Relaxed structures: P31c Si3N4(10-10) on R-3m RbLaS2(0001)

3 cells of Si3N4(10-10) on 8 of RbLaS2(0001), with [1-210] along [1-100]; the film is strained by +2.0% and −3.9% in the plane and +0.7% along its normal. The learned potential PET-MAD placed the film on the substrate, for up to three pairs of terminations. DFT then relaxed up to 6 Å on each side of the interface, with the rest of the substrate held and the rest of the film rigid, and the same atoms of each slab alone.

The interface (24 La, 144 N, 24 Rb, 48 S and 108 Si atoms), relaxed in r2SCAN+rVV10:
348
Lattice="-6.4429 -3.7198 0 8.5906 -14.8793 0 0 0 56" pbc="T T F"
Rb 4.258 -14.9 6.855
Rb 2.11 -11.18 6.855
Rb -0.037 -7.46 6.855
Rb -2.185 -3.741 6.855
S 6.405 -16.138 8.807
S 4.257 -12.418 8.807
S 2.11 -8.699 8.807
S -0.038 -4.979 8.807
S 2.168 -16.106 8.87
S 0.02 -12.386 8.87
S -2.128 -8.666 8.87
S -4.275 -4.946 8.87
La 6.454 -13.632 10.314
La 4.307 -9.912 10.314
La 2.159 -6.192 10.314
La 0.011 -2.472 10.314
La 4.271 -17.369 10.398
La 2.123 -13.649 10.398
La -0.025 -9.93 10.398
La -2.172 -6.21 10.398
S 4.317 -14.864 11.889
S 8.562 -14.894 11.882
S 6.415 -11.174 11.882
S 2.17 -11.144 11.889
S 4.267 -7.454 11.882
S 0.022 -7.424 11.889
S -2.126 -3.704 11.889
S 2.119 -3.734 11.882
Rb 2.148 -16.119 14.123
Rb 0 -12.399 14.123
Rb 4.295 -12.399 14.123
Rb -2.148 -8.68 14.123
Rb 2.148 -8.68 14.123
Rb -4.295 -4.96 14.123
Rb 0 -4.96 14.123
Rb -2.148 -1.24 14.123
S 2.148 -13.639 16.399
S 6.443 -13.639 16.399
S 0 -9.919 16.399
S 4.295 -9.919 16.399
S -2.148 -6.2 16.399
S 2.148 -6.2 16.399
S -4.295 -2.48 16.399
S 0 -2.48 16.399
La 4.295 -14.879 17.926
La 2.148 -11.159 17.926
La 6.443 -11.159 17.926
La 0 -7.44 17.926
La 4.295 -7.44 17.926
La -2.148 -3.72 17.926
La 2.148 -3.72 17.926
La 0 0 17.926
S 2.148 -16.119 19.453
S 0 -12.399 19.453
S 4.295 -12.399 19.453
S -2.148 -8.68 19.453
S 2.148 -8.68 19.453
S -4.295 -4.96 19.453
S 0 -4.96 19.453
S -2.148 -1.24 19.453
Rb 2.148 -13.639 21.729
Rb 6.443 -13.639 21.729
Rb 0 -9.919 21.729
Rb 4.295 -9.919 21.729
Rb -2.148 -6.2 21.729
Rb 2.148 -6.2 21.729
Rb -4.295 -2.48 21.729
Rb 0 -2.48 21.729
S 8.515 -14.76 23.82
S -4.212 -7.572 23.818
S -2.09 -3.685 23.763
S 4.26 -14.706 24.094
S 0.121 -7.569 24.096
S 6.271 -11.221 24.215
S 4.156 -7.561 24.228
S 2.216 -11.109 24.348
La -4.299 -4.978 25.203
La -0.006 -4.893 25.34
La -2.077 -1.279 25.375
La 2.189 -16.117 25.507
La -2.142 -8.657 25.552
La -0.012 -12.401 25.672
La 4.202 -12.462 25.876
La 2.028 -8.682 25.909
S -2.166 -6.118 26.611
S -4.25 -2.553 26.565
S 0.111 -2.441 26.61
S 2.076 -13.766 27.013
S -0.136 -9.931 27.035
S 1.803 -5.533 27.602
S 4.266 -9.922 27.66
S 6.813 -14.4 27.751
Rb -2.042 -3.635 28.527
Rb 3.554 -16.602 29.408
Rb 0.839 -11.976 29.455
Rb -1.948 -7.284 29.483
Si 7.231 -15.036 29.79
Si 4.414 -10.166 29.832
Si 1.61 -5.263 29.772
N -0.213 -1.457 30.194
N 5.54 -11.417 30.253
N 2.721 -6.447 30.347
N -3.862 -4.544 30.34
N 1.837 -14.457 30.409
N -0.949 -9.606 30.377
N 1.689 -3.681 30.523
N 4.573 -8.658 30.63
N 0.309 -6.064 30.646
Si -5.054 -5.626 30.601
N 6.016 -15.973 30.669
Si 0.673 -15.541 30.723
N 7.437 -13.568 30.654
N 3.157 -11.037 30.675
Si -2.149 -10.634 30.727
N 4.196 -13.809 31.077
N 1.356 -8.84 31.086
N -1.523 -3.846 31.124
Si 4.35 -12.175 31.28
Si 1.497 -7.206 31.306
Si -1.362 -2.194 31.302
Si 5.112 -15.023 31.797
Si 2.261 -10.074 31.79
Si -0.605 -5.106 31.771
Si 2.665 -14.44 31.887
Si -0.164 -9.502 31.867
Si -3.075 -4.538 31.863
Si 1.832 -3.76 32.31
Si 7.56 -13.668 32.398
Si 4.695 -8.732 32.395
N 3.748 -15.768 32.508
N 0.899 -10.817 32.507
N -1.975 -5.86 32.469
N -4.756 -5.745 32.481
N 0.972 -15.665 32.581
N -1.893 -10.732 32.573
N 2.5 -18.194 32.941
N -0.366 -13.241 32.947
N 4.744 -11.925 32.948
N -3.235 -8.275 32.904
N 6.193 -14.462 32.989
N 3.329 -9.512 32.992
N 1.871 -6.957 32.967
N 0.474 -4.53 32.962
N -0.971 -1.984 32.959
N 2.361 -13.188 33.127
N -0.505 -8.234 33.103
N -3.37 -3.273 33.113
Si 3.795 -17.2 33.446
Si 0.932 -12.246 33.449
Si -1.937 -7.289 33.428
Si 6.161 -11.161 33.476
Si 3.3 -6.199 33.462
Si 0.46 -1.235 33.456
Si 3.681 -12.608 34.072
Si 0.807 -7.655 34.073
Si -2.046 -2.691 34.065
Si 5.921 -14.627 34.644
Si 3.056 -9.667 34.646
Si 0.203 -4.701 34.625
N 5.948 -16.286 35.074
N 4.445 -13.811 35.061
N 3.087 -11.323 35.082
N 1.575 -8.854 35.061
N -2.267 -7.154 35.14
N 0.215 -6.359 35.069
N -1.278 -3.89 35.053
N 3.459 -17.069 35.153
N 0.595 -12.109 35.153
N 6.214 -11.083 35.217
N 3.357 -6.119 35.208
N 0.51 -1.163 35.204
N 7.136 -13.806 35.547
N 4.273 -8.846 35.547
N 1.409 -3.886 35.547
Si 2.285 -18.136 35.825
Si -0.578 -13.177 35.825
Si -3.442 -8.217 35.825
Si 4.756 -16.707 36.231
Si 1.892 -11.748 36.231
Si -0.971 -6.788 36.231
Si 6.545 -12.37 36.342
Si 3.681 -7.41 36.342
Si 0.818 -2.45 36.342
Si 4.075 -13.796 36.746
Si 1.211 -8.836 36.746
Si -1.652 -3.876 36.746
N 2.482 -13.185 37.025
N -0.382 -8.225 37.025
N -3.245 -3.265 37.025
N 4.376 -15.418 37.34
N 1.512 -10.458 37.34
N -1.351 -5.499 37.34
N 5.239 -12.724 37.406
N 2.375 -7.765 37.406
N -0.489 -2.805 37.406
N 2.681 -18.148 37.517
N 1.289 -15.663 37.531
N -0.182 -13.188 37.517
N -1.575 -10.703 37.531
N -3.046 -8.228 37.517
N -4.438 -5.743 37.531
Si 1.294 -14 37.971
Si -1.569 -9.04 37.971
Si -4.433 -4.081 37.971
Si 1.916 -16.961 38.506
Si -0.948 -12.001 38.506
Si -3.811 -7.042 38.506
Si 4.375 -15.527 39.08
Si 5.588 -12.885 39.093
Si 1.512 -10.567 39.08
Si 2.724 -7.926 39.093
Si -1.352 -5.607 39.08
Si -0.139 -2.966 39.093
N 7.006 -13.868 39.359
N 4.142 -8.908 39.359
N 1.279 -3.949 39.359
N 4.31 -13.889 39.643
N 1.446 -8.929 39.643
N -1.417 -3.969 39.643
N 5.744 -16.368 39.682
N 2.996 -16.337 39.667
N 1.563 -13.855 39.661
N 0.133 -11.377 39.667
N 2.88 -11.408 39.682
N -1.3 -8.895 39.661
N -2.731 -6.417 39.667
N 0.017 -6.448 39.682
N -4.164 -3.936 39.661
N 5.574 -11.389 39.971
N 2.71 -6.43 39.971
N -0.153 -1.47 39.971
Si 7.02 -15.365 40.237
Si 2.944 -13.046 40.248
Si 4.157 -10.405 40.237
Si 0.08 -8.086 40.248
Si 1.293 -5.445 40.237
Si -2.783 -3.126 40.248
Si 0.484 -14.481 40.822
Si -2.38 -9.521 40.822
Si -5.243 -4.561 40.822
Si 2.726 -16.479 41.356
Si -0.138 -11.519 41.356
Si -3.001 -6.559 41.356
N 2.718 -18.141 41.794
N 1.25 -15.666 41.811
N -0.146 -13.181 41.794
N -1.613 -10.706 41.811
N -3.009 -8.221 41.794
N -4.477 -5.746 41.811
N 6.67 -15.202 41.923
N 3.806 -10.242 41.923
N 0.943 -5.282 41.923
N 2.946 -12.939 41.988
N 0.083 -7.979 41.988
N -2.781 -3.019 41.988
N 3.915 -15.666 42.303
N 1.051 -10.706 42.303
N -1.812 -5.746 42.303
Si 5.507 -16.276 42.58
Si 2.643 -11.317 42.58
Si -0.22 -6.357 42.58
Si 7.977 -14.848 42.986
Si 5.114 -9.888 42.986
Si 2.25 -4.928 42.986
Si 3.323 -14.229 43.097
Si 0.46 -9.27 43.097
Si -2.404 -4.31 43.097
Si 0.853 -15.656 43.502
Si -2.01 -10.696 43.502
Si -4.874 -5.736 43.502
N 5.703 -11.325 43.78
N 2.84 -6.365 43.78
N -0.024 -1.405 43.78
N 7.597 -13.558 44.095
N 4.734 -8.598 44.095
N 1.87 -3.639 44.095
N 2.017 -14.584 44.161
N 4.516 -13.8 44.239
N -0.847 -9.624 44.161
N 1.653 -8.84 44.239
N -3.71 -4.665 44.161
N -1.211 -3.88 44.239
N 5.873 -16.294 44.265
N 3.01 -11.334 44.265
N 0.146 -6.374 44.265
Si 4.486 -12.147 44.679
Si 1.623 -7.187 44.679
Si -1.241 -2.227 44.679
Si 5.106 -15.088 45.241
Si 2.243 -10.128 45.241
Si -0.621 -5.169 45.241
Si 7.574 -13.633 45.836
Si 4.711 -8.673 45.836
Si 1.847 -3.713 45.836
Si 2.357 -14.717 45.882
Si -0.507 -9.757 45.882
Si -3.37 -4.797 45.882
N 3.798 -15.652 46.202
N 0.935 -10.692 46.202
N -1.929 -5.732 46.202
N 4.751 -11.997 46.34
N 1.888 -7.037 46.34
N -0.976 -2.077 46.34
N 1.041 -15.711 46.363
N 6.17 -14.411 46.367
N -1.822 -10.751 46.363
N 3.306 -9.451 46.367
N -4.686 -5.791 46.363
N 0.443 -4.492 46.367
N 2.374 -18.145 46.724
N -0.49 -13.185 46.724
N -3.353 -8.225 46.724
N 2.291 -13.277 46.803
N -0.572 -8.318 46.803
N -3.436 -3.358 46.803
Si 6.11 -11.15 46.861
Si 3.246 -6.191 46.861
Si 0.383 -1.231 46.861
Si 4.143 -16.866 47.485
Si 3.663 -12.6 47.525
Si 1.28 -11.906 47.485
Si 0.8 -7.64 47.525
Si -1.584 -6.947 47.485
Si -2.064 -2.68 47.525
Si 5.8 -14.71 48.022
Si 2.936 -9.751 48.022
Si 0.073 -4.791 48.022
N 5.685 -16.316 48.263
N 2.821 -11.356 48.263
N -0.042 -6.396 48.263
Si 2.195 -17.964 48.59
N 4.634 -13.518 48.618
Si -0.668 -13.005 48.59
N 1.771 -8.558 48.618
Si -3.532 -8.045 48.59
N -1.093 -3.598 48.618
N 6.053 -11.048 48.681
N 3.189 -6.088 48.681
N 0.326 -1.129 48.681
N 3.241 -16.799 48.887
N 0.377 -11.839 48.887
N -2.486 -6.879 48.887
N 7.021 -13.923 49.038
N 4.157 -8.963 49.038
N 1.294 -4.004 49.038
Si 5.967 -12.624 49.149
Si 3.104 -7.664 49.149
Si 0.24 -2.704 49.149

The strained slab of P31c Si3N4(10-10) alone (144 N and 108 Si atoms), relaxed in r2SCAN+rVV10:
252
Lattice="-6.4429 -3.7198 0 8.5906 -14.8793 0 0 0 32" pbc="T T F"
Si 7.43 -15.104 6.506
Si 4.566 -10.145 6.506
Si 1.703 -5.185 6.506
N 5.61 -11.446 6.604
N 2.746 -6.487 6.604
N -0.117 -1.527 6.604
N 1.841 -14.336 6.744
N -1.023 -9.376 6.744
N -3.887 -4.416 6.744
N 6.091 -15.993 7.037
N 7.508 -13.529 6.959
N 3.227 -11.034 7.037
N 4.644 -8.57 6.959
N 0.363 -6.074 7.038
N 1.78 -3.61 6.959
Si 0.783 -15.493 7.057
Si -2.08 -10.533 7.057
Si -4.944 -5.573 7.057
N 4.26 -13.838 7.383
N 1.396 -8.878 7.383
N -1.467 -3.918 7.383
Si 4.386 -12.231 7.622
Si 1.523 -7.271 7.622
Si -1.341 -2.311 7.622
Si 5.11 -15.077 8.124
Si 2.246 -10.118 8.124
Si -0.618 -5.158 8.124
Si 2.721 -14.396 8.164
Si -0.142 -9.436 8.164
Si -3.006 -4.476 8.164
Si 7.555 -13.64 8.78
Si 4.691 -8.681 8.78
Si 1.827 -3.721 8.78
N 3.739 -15.757 8.852
N 0.956 -15.665 8.909
N 0.875 -10.797 8.852
N -1.908 -10.705 8.909
N -1.988 -5.838 8.852
N -4.771 -5.745 8.909
N 2.483 -18.193 9.29
N 6.192 -14.473 9.317
N -0.38 -13.233 9.29
N 4.753 -11.934 9.283
N 3.328 -9.513 9.317
N -3.244 -8.273 9.29
N 1.89 -6.974 9.283
N 0.465 -4.553 9.317
N -0.974 -2.015 9.283
N 2.376 -13.172 9.438
N -0.487 -8.213 9.438
N -3.351 -3.253 9.438
Si 3.8 -17.2 9.767
Si 0.936 -12.24 9.767
Si 6.158 -11.153 9.814
Si -1.927 -7.281 9.767
Si 3.295 -6.193 9.814
Si 0.431 -1.234 9.814
Si 3.681 -12.608 10.409
Si 0.818 -7.648 10.409
Si -2.046 -2.689 10.409
Si 5.92 -14.627 10.978
Si 3.057 -9.667 10.978
Si 0.193 -4.707 10.978
N 5.955 -16.281 11.418
N 4.446 -13.81 11.398
N 3.092 -11.322 11.418
N 1.583 -8.85 11.398
N 0.228 -6.362 11.418
N -1.281 -3.89 11.398
N 3.469 -17.08 11.482
N 0.605 -12.12 11.482
N -2.258 -7.16 11.482
N 6.214 -11.084 11.552
N 3.35 -6.124 11.552
N 0.487 -1.164 11.552
N 7.138 -13.805 11.885
N 4.274 -8.846 11.885
N 1.411 -3.886 11.885
Si 2.287 -18.136 12.163
Si -0.576 -13.176 12.163
Si -3.44 -8.216 12.163
Si 4.758 -16.707 12.569
Si 1.894 -11.747 12.569
Si -0.97 -6.787 12.569
Si 6.546 -12.369 12.68
Si 3.683 -7.409 12.68
Si 0.819 -2.449 12.68
Si 4.076 -13.795 13.084
Si 1.213 -8.835 13.084
Si -1.651 -3.876 13.084
N 2.483 -13.184 13.363
N -0.38 -8.224 13.363
N -3.244 -3.265 13.363
N 4.377 -15.418 13.678
N 5.24 -12.724 13.744
N 1.514 -10.458 13.678
N 2.377 -7.764 13.744
N -1.35 -5.498 13.678
N -0.487 -2.804 13.744
N 2.683 -18.147 13.854
N 1.29 -15.662 13.869
N -0.181 -13.187 13.854
N -1.573 -10.702 13.869
N -3.044 -8.227 13.854
N -4.437 -5.742 13.869
Si 1.296 -14 14.309
Si -1.568 -9.04 14.309
Si -4.431 -4.08 14.309
Si 1.917 -16.961 14.843
Si -0.946 -12.001 14.843
Si -3.81 -7.041 14.843
Si 4.377 -15.526 15.418
Si 5.589 -12.885 15.431
Si 1.514 -10.566 15.418
Si 2.726 -7.925 15.431
Si -1.35 -5.607 15.418
Si -0.138 -2.965 15.431
N 7.008 -13.868 15.697
N 4.144 -8.908 15.697
N 1.28 -3.948 15.697
N 5.745 -16.367 16.02
N 2.998 -16.336 16.005
N 1.565 -13.855 15.998
N 4.312 -13.888 15.981
N 0.134 -11.376 16.005
N 2.882 -11.408 16.02
N -1.299 -8.895 15.998
N 1.448 -8.929 15.981
N -2.729 -6.417 16.005
N 0.018 -6.448 16.02
N -1.415 -3.969 15.981
N -4.162 -3.935 15.998
N 5.575 -11.389 16.309
N 2.712 -6.429 16.309
N -0.152 -1.469 16.309
Si 7.022 -15.364 16.575
Si 2.945 -13.045 16.585
Si 4.158 -10.405 16.575
Si 0.082 -8.085 16.585
Si 1.295 -5.445 16.575
Si -2.782 -3.126 16.585
Si 0.486 -14.48 17.16
Si -2.378 -9.52 17.16
Si -5.242 -4.561 17.16
Si 2.727 -16.478 17.694
Si -0.136 -11.518 17.694
Si -3 -6.559 17.694
N 2.719 -18.14 18.132
N 1.252 -15.665 18.149
N -0.144 -13.181 18.132
N -1.612 -10.705 18.149
N -3.007 -8.221 18.132
N -4.475 -5.746 18.149
N 6.672 -15.201 18.261
N 2.948 -12.938 18.326
N 3.808 -10.242 18.261
N 0.084 -7.979 18.326
N 0.944 -5.282 18.261
N -2.779 -3.019 18.326
N 3.916 -15.665 18.64
N 1.053 -10.706 18.64
N -1.811 -5.746 18.64
Si 5.508 -16.276 18.918
Si 2.645 -11.316 18.918
Si -0.219 -6.356 18.918
Si 7.979 -14.847 19.324
Si 5.115 -9.887 19.324
Si 2.252 -4.927 19.324
Si 3.325 -14.229 19.435
Si 0.461 -9.269 19.435
Si -2.402 -4.309 19.435
Si 0.855 -15.655 19.84
Si -2.009 -10.695 19.84
Si -4.872 -5.736 19.84
N 5.705 -11.324 20.118
N 2.841 -6.364 20.118
N -0.022 -1.405 20.118
N 7.599 -13.558 20.433
N 4.735 -8.598 20.433
N 1.872 -3.638 20.433
N 2.019 -14.584 20.499
N -0.845 -9.624 20.499
N -3.708 -4.664 20.499
N 5.875 -16.293 20.603
N 4.518 -13.799 20.577
N 3.011 -11.333 20.603
N 1.654 -8.839 20.577
N 0.148 -6.373 20.603
N -1.209 -3.88 20.577
Si 4.488 -12.146 21.017
Si 1.624 -7.186 21.017
Si -1.239 -2.226 21.017
Si 5.108 -15.088 21.579
Si 2.245 -10.128 21.579
Si -0.619 -5.168 21.579
Si 2.359 -14.716 22.22
Si 7.576 -13.632 22.173
Si -0.505 -9.756 22.22
Si 4.712 -8.672 22.173
Si -3.369 -4.797 22.22
Si 1.849 -3.712 22.173
N 3.8 -15.651 22.54
N 0.936 -10.691 22.54
N -1.927 -5.732 22.54
N 1.043 -15.71 22.701
N 6.171 -14.411 22.705
N 4.753 -11.996 22.678
N -1.821 -10.751 22.701
N 3.308 -9.451 22.705
N 1.889 -7.036 22.678
N -4.684 -5.791 22.701
N 0.444 -4.491 22.705
N -0.974 -2.077 22.678
N 2.376 -18.144 23.061
N 2.293 -13.277 23.141
N -0.488 -13.185 23.061
N -0.571 -8.317 23.141
N -3.351 -8.225 23.061
N -3.434 -3.357 23.141
Si 6.111 -11.15 23.199
Si 3.248 -6.19 23.199
Si 0.384 -1.23 23.199
Si 4.145 -16.866 23.823
Si 1.281 -11.906 23.823
Si -1.582 -6.946 23.823
Si 3.665 -12.599 23.863
Si 0.801 -7.639 23.863
Si -2.062 -2.68 23.863
Si 5.801 -14.71 24.36
Si 2.938 -9.75 24.36
Si 0.074 -4.79 24.36
N 5.686 -16.315 24.6
N 2.823 -11.355 24.6
N -0.041 -6.395 24.6
Si 2.197 -17.964 24.928
Si -0.667 -13.004 24.928
Si -3.53 -8.044 24.928
N 4.636 -13.517 24.956
N 6.054 -11.048 25.019
N 1.772 -8.557 24.956
N 3.191 -6.088 25.019
N -1.091 -3.598 24.956
N 0.327 -1.128 25.019
N 3.243 -16.798 25.225
N 0.379 -11.839 25.225
N -2.484 -6.879 25.225
N 7.022 -13.922 25.375
N 4.159 -8.963 25.375
N 1.295 -4.003 25.375
Si 5.969 -12.623 25.487
Si 3.105 -7.663 25.487
Si 0.242 -2.704 25.487
